Relaxed point defects in Sc2ReSi2 (P4/mbm)

Each is one defect in a periodic cell, named by the atoms that it adds and removes. Nearby atoms may have rearranged, and its site needn't be the most stable one. Unless it was free, the lattice is the bulk crystal's, which may come from another functional.

One Sc vacancy (Re12Sc23Si24), relaxed in r2SCAN:
59
Lattice="-6.5291 6.5291 -3.8781 6.5291 6.5291 -3.8781 0 6.5291 -15.5124" pbc="T T T"
Si -0.836 17.165 -21.337
Sc 2.1 14.187 -19.368
Sc -4.373 14.254 -19.381
Sc -1.144 15.172 -19.399
Re -0.006 13.066 -17.504
Si -2.413 13.908 -17.451
Re -3.246 9.797 -17.431
Si -0.794 10.662 -17.428
Si -4.102 12.219 -17.446
Si 4.067 13.857 -17.45
Si 0.854 15.484 -17.449
Si 2.296 12.08 -17.329
Sc -1.13 8.659 -15.482
Sc -5.379 10.949 -15.514
Sc 4.366 11.835 -15.518
Sc -2.072 11.949 -15.506
Sc 2.04 14.15 -15.514
Sc -1.147 15.173 -15.512
Si 2.281 12.077 -13.7
Re -0.002 6.539 -13.559
Si 0.863 8.991 -13.569
Re -3.251 9.789 -13.567
Si 5.689 10.637 -13.579
Si -0.806 10.66 -13.573
Si -4.106 12.21 -13.574
Re 3.269 9.78 -13.504
Re -0.019 13.065 -13.512
Sc 2.105 7.671 -11.635
Sc -1.183 8.622 -11.637
Sc 1.138 10.946 -11.589
Sc -2.122 11.91 -11.634
Re -0.012 6.522 -9.716
Si -2.48 7.315 -9.709
Si 4.1 7.389 -9.687
Si -5.695 8.945 -9.699
Si 0.833 8.941 -9.693
Re -3.275 9.783 -9.691
Re 3.253 9.797 -9.706
Si -0.858 10.64 -9.685
Re -0.001 13.072 -9.682
Sc 1.157 4.409 -7.758
Sc -2.145 5.356 -7.782
Sc -4.439 7.653 -7.771
Sc 2.114 7.674 -7.756
Sc -1.154 8.617 -7.785
Sc 1.153 10.943 -7.75
Sc 5.364 8.665 -7.74
Re -3.253 9.772 -5.898
Si -0.856 4.114 -5.827
Si -4.109 5.696 -5.8
Si 2.425 5.688 -5.822
Re 0 6.526 -5.819
Si -2.408 7.363 -5.827
Si 4.118 7.385 -5.798
Si 0.86 8.947 -5.815
Sc 1.148 4.407 -3.914
Sc -2.109 5.379 -3.867
Sc 4.393 5.363 -3.856
Si 0.873 2.459 -1.927

One Re vacancy (Re11Sc24Si24), relaxed in r2SCAN:
59
Lattice="-6.5291 6.5291 -3.8781 6.5291 6.5291 -3.8781 0 6.5291 -15.5124" pbc="T T T"
Si -0.872 17.089 -21.319
Sc -4.401 14.211 -19.38
Sc 2.103 14.186 -19.394
Sc -1.148 15.169 -19.387
Re 0 13.058 -17.451
Si -2.399 13.904 -17.455
Si 4.027 13.93 -17.454
Si 0.84 15.488 -17.458
Si -0.84 10.628 -17.445
Si -4.027 12.187 -17.449
Si 2.399 12.213 -17.448
Sc -1.171 8.672 -15.493
Sc -5.358 10.916 -15.531
Sc 1.148 10.948 -15.516
Sc -2.103 11.931 -15.509
Sc 4.401 11.906 -15.523
Sc 2.105 14.199 -15.512
Sc -1.147 15.164 -15.514
Si 0.872 9.027 -13.584
Re -3.283 9.824 -13.585
Re 3.291 9.819 -13.588
Si -0.835 10.667 -13.58
Si 5.699 10.668 -13.575
Si -4.144 12.226 -13.578
Si 2.434 12.228 -13.581
Re -0.001 13.081 -13.541
Sc -1.15 8.65 -11.657
Sc 1.159 10.933 -11.651
Sc -2.115 11.903 -11.653
Sc 2.119 7.686 -11.648
Re -0.003 13.056 -9.848
Si -2.387 7.375 -9.696
Si 4.088 7.383 -9.701
Si 0.836 8.936 -9.685
Si -5.68 8.95 -9.689
Re -3.247 9.788 -9.698
Re 3.247 9.799 -9.692
Si -0.836 10.652 -9.706
Re 0.003 6.532 -9.543
Sc -4.405 7.688 -7.763
Sc 5.36 8.662 -7.771
Sc 1.169 4.396 -7.742
Sc -2.124 5.37 -7.749
Sc 2.115 7.684 -7.737
Sc -1.159 8.654 -7.74
Sc 1.15 10.938 -7.734
Si -0.849 4.108 -5.824
Si -4.142 5.684 -5.816
Si 2.442 5.675 -5.811
Re 0.001 6.507 -5.849
Si -2.434 7.359 -5.81
Si 4.144 7.361 -5.813
Si 0.835 8.92 -5.811
Re 3.283 9.763 -5.806
Sc 1.147 4.424 -3.877
Sc -2.105 5.389 -3.878
Sc 4.41 5.372 -3.864
Si 0.83 2.39 -1.938
Re 3.238 3.239 -1.925

One Si vacancy (Re12Sc24Si23), relaxed in r2SCAN:
59
Lattice="-6.5291 6.5291 -3.8781 6.5291 6.5291 -3.8781 0 6.5291 -15.5124" pbc="T T T"
Si -0.855 17.162 -21.329
Sc -4.399 14.21 -19.384
Sc 2.109 14.201 -19.386
Sc -1.152 15.171 -19.387
Si 4.108 13.894 -17.45
Re -3.261 9.788 -17.441
Re 3.261 9.785 -17.432
Si -0.834 10.642 -17.434
Si -4.109 12.203 -17.446
Si 2.414 12.199 -17.418
Re 0.002 13.049 -17.412
Si -2.409 13.889 -17.444
Si 0.847 15.461 -17.437
Sc -1.153 8.64 -15.51
Sc -5.374 10.927 -15.504
Sc -2.102 11.923 -15.499
Sc 4.431 11.921 -15.484
Sc 2.127 14.213 -15.484
Sc -1.151 15.175 -15.51
Sc 1.177 10.959 -15.412
Re -0.01 6.518 -13.561
Si 0.828 8.927 -13.566
Re 3.268 9.738 -13.577
Re -3.269 9.777 -13.569
Si -0.856 10.617 -13.565
Si 5.683 10.629 -13.571
Si -4.105 12.21 -13.574
Re -0.046 13.061 -13.56
Sc 1.175 10.962 -11.721
Sc 2.123 7.67 -11.637
Sc -1.169 8.625 -11.61
Sc -2.112 11.922 -11.641
Re 0.01 6.52 -9.693
Si -2.455 7.35 -9.696
Si 4.104 7.388 -9.697
Si -5.688 8.95 -9.692
Si 0.849 8.96 -9.716
Re -3.272 9.813 -9.704
Re 3.261 9.798 -9.723
Si -0.834 10.65 -9.714
Re 0.002 13.063 -9.723
Sc 1.158 4.408 -7.76
Sc -2.105 5.399 -7.787
Sc -4.404 7.701 -7.769
Sc 2.108 7.68 -7.768
Sc -1.166 8.637 -7.792
Sc 5.382 8.657 -7.752
Sc 1.147 10.946 -7.761
Si -0.854 4.12 -5.832
Si -4.113 5.684 -5.844
Si 2.416 5.692 -5.822
Re -0.008 6.529 -5.847
Si -2.416 7.378 -5.82
Si 4.113 7.378 -5.824
Si 0.839 8.942 -5.823
Sc 1.147 4.425 -3.88
Sc -2.111 5.378 -3.879
Sc 4.407 5.371 -3.885
Si 0.852 2.427 -1.925
